Relaxed point defects in SiFe3Co4 (Im-3m)

Each is one defect in a periodic cell, named by the atoms that it adds and removes. Nearby atoms may have rearranged, and its site needn't be the most stable one. Unless it was free, the lattice is the bulk crystal's, which may come from another functional.

One Fe vacancy (Co32Fe23Si8, net moment 121.2 μB), relaxed in r2SCAN:
63
Lattice="5.6462 5.6462 -5.6462 5.6462 5.6462 5.6462 5.6462 -5.6462 5.6462" pbc="T T T"
Co 4.245 4.244 -4.233
Si 2.832 2.825 -2.824
Co 7.06 4.237 -1.418
Co 7.074 7.065 -1.418
Fe 8.488 0.013 -0.001
Fe 5.65 2.819 -0.012
Fe 8.476 2.823 -0.011
Fe 8.466 5.656 -0.01
Fe 8.482 8.469 0.005
Fe 11.349 2.9 0.086
Co 1.418 -1.409 1.409
Co 7.064 -1.408 1.409
Co 1.435 1.381 1.4
Co 4.236 1.423 1.409
Co 7.064 1.416 1.406
Co 9.898 1.433 1.411
Co 4.256 4.238 1.409
Co 7.054 4.24 1.406
Co 9.834 4.246 1.401
Co 9.896 7.053 1.408
Co 11.406 2.904 2.742
Fe 11.349 5.56 2.746
Si 2.832 -2.822 2.822
Fe 5.647 -2.823 2.826
Fe 2.836 -0.005 2.823
Fe 5.649 0.006 2.813
Fe 8.483 0.013 2.82
Fe 11.297 0.031 2.827
Fe 5.656 2.823 2.823
Si 8.483 2.825 2.821
Si 14.064 2.859 2.788
Fe 8.476 5.658 2.823
Fe 11.293 8.467 2.823
Co 4.245 -4.225 4.237
Co 7.063 -4.218 4.243
Co 4.25 -1.408 4.24
Co 7.066 -1.407 4.213
Co 9.88 -1.406 4.237
Co 4.243 1.416 4.23
Co 7.061 1.409 4.238
Co 9.88 1.417 4.23
Co 7.064 4.241 4.23
Co 9.898 4.235 4.213
Co 12.709 7.05 4.219
Co 9.892 7.056 4.225
Co 12.728 4.247 4.266
Si 5.652 -5.637 5.642
Si 11.294 0.01 5.637
Fe 5.649 2.833 5.64
Fe 8.483 2.826 5.633
Fe 11.297 2.819 5.616
Fe 8.488 5.648 5.633
Si 11.298 5.651 5.637
Fe 8.436 -2.78 5.693
Si 5.677 -0.025 5.671
Fe 8.423 -0.036 5.683
Co 9.891 4.233 7.049
Co 7.066 1.433 7.053
Co 9.88 1.409 7.053
Co 12.706 1.418 7.056
Fe 8.436 -0.046 8.427
Fe 11.296 0.012 8.474
Co 9.882 -1.408 9.87

One Co vacancy (Co31Fe24Si8, net moment 123.2 μB), relaxed in r2SCAN:
63
Lattice="5.6462 5.6462 -5.6462 5.6462 5.6462 5.6462 5.6462 -5.6462 5.6462" pbc="T T T"
Co 4.241 4.241 -4.235
Fe 5.688 5.688 -2.879
Si 2.825 2.825 -2.821
Fe 5.64 2.825 -2.818
Co 4.225 1.412 -1.402
Co 7.056 1.413 -1.412
Co 4.235 4.235 -1.412
Co 7.058 4.244 -1.421
Co 7.057 7.057 -1.393
Si 0.029 0.029 0.029
Fe 2.767 0.041 0.041
Fe 5.645 2.83 -0.005
Fe 8.471 2.828 -0.007
Si 5.644 5.644 -0.002
Fe 8.476 5.641 -0.001
Fe 8.473 8.473 0.006
Fe 2.782 2.782 0.056
Co 4.225 -1.402 1.412
Co 7.056 -1.412 1.413
Co 4.253 1.411 1.411
Co 7.058 1.412 1.412
Co 9.862 1.413 1.413
Co 4.228 4.228 1.412
Co 7.06 4.235 1.41
Co 9.89 4.225 1.412
Co 7.058 7.058 1.412
Co 9.881 7.056 1.413
Si 2.825 -2.821 2.825
Fe 5.64 -2.818 2.825
Fe 5.645 -0.005 2.83
Fe 8.471 -0.007 2.828
Fe 2.782 0.056 2.782
Si 2.794 2.794 2.794
Fe 5.652 2.827 2.827
Si 8.471 2.825 2.825
Fe 11.348 2.782 2.782
Fe 5.642 5.642 2.817
Fe 8.474 5.64 2.825
Fe 11.287 5.645 2.83
Co 4.241 -4.235 4.241
Co 4.235 -1.412 4.235
Co 7.058 -1.421 4.244
Co 4.228 1.412 4.228
Co 7.06 1.41 4.235
Co 9.89 1.412 4.225
Co 4.235 4.235 4.235
Co 7.057 4.241 4.241
Co 9.881 4.235 4.235
Co 12.704 4.228 4.228
Co 7.059 7.059 4.216
Si 5.644 -0.002 5.644
Fe 8.476 -0.001 5.641
Fe 5.642 2.817 5.642
Fe 8.474 2.825 5.64
Fe 11.287 2.83 5.645
Si 11.29 5.644 5.644
Fe 14.11 5.642 5.642
Fe 5.688 -2.879 5.688
Co 7.057 -1.393 7.057
Co 7.058 1.412 7.058
Co 9.881 1.413 7.056
Co 7.059 4.216 7.059
Fe 8.473 0.006 8.473

One Si vacancy (Co32Fe24Si7, net moment 124.4 μB), relaxed in r2SCAN:
63
Lattice="5.6462 5.6462 -5.6462 5.6462 5.6462 5.6462 5.6462 -5.6462 5.6462" pbc="T T T"
Fe 5.703 2.87 -2.87
Fe 5.686 5.607 -2.905
Si 2.822 2.816 -2.816
Co 1.419 1.411 -1.411
Co 4.239 1.412 -1.412
Co 7.06 1.417 -1.417
Co 4.245 4.235 -1.419
Co 7.057 4.236 -1.395
Co 7.058 7.048 -1.419
Fe 2.741 -0.04 0.04
Si 5.643 0.001 -0.001
Fe 8.484 0.003 -0.002
Fe 2.829 2.819 -0.005
Fe 5.643 2.817 -0.002
Fe 8.477 2.816 0.004
Fe 8.476 5.65 -0.002
Fe 8.474 8.464 -0.005
Co 0.092 -0.092 0.092
Co 4.251 -1.411 1.411
Co 7.055 -1.413 1.413
Co 9.833 -1.43 1.431
Co 4.228 1.402 1.411
Co 7.057 1.409 1.412
Co 9.881 1.411 1.419
Co 4.238 4.235 1.41
Co 7.059 4.234 1.408
Co 9.884 4.236 1.412
Co 7.058 7.055 1.41
Co 9.891 7.065 1.411
Si 2.793 -2.792 2.793
Fe 5.65 -2.83 2.831
Fe 2.776 -0.057 2.776
Fe 5.644 0.004 2.83
Fe 8.474 0.006 2.829
Si 2.83 2.824 2.83
Fe 5.641 2.818 2.828
Si 8.477 2.816 2.822
Fe 11.287 2.819 2.829
Fe 11.289 5.649 2.83
Fe 8.475 5.652 2.828
Co 4.233 -4.232 4.233
Co 4.229 -1.413 4.229
Co 7.058 -1.41 4.238
Co 4.234 1.408 4.234
Co 7.058 1.419 4.245
Co 9.881 1.412 4.239
Co 4.235 4.228 4.235
Co 7.077 4.216 4.187
Co 9.874 4.235 4.245
Co 12.703 4.235 4.238
Fe 5.644 -2.837 5.644
Si 5.645 0.003 5.645
Fe 8.476 0.002 5.643
Si 11.292 0.001 5.643
Fe 11.291 2.817 5.643
Fe 5.686 2.905 5.686
Fe 8.423 2.87 5.703
Co 7.077 -4.186 7.077
Co 7.059 -1.408 7.059
Co 7.057 1.395 7.057
Co 9.875 1.417 7.06
Fe 8.477 -0.003 8.477
Fe 11.29 0.003 8.484
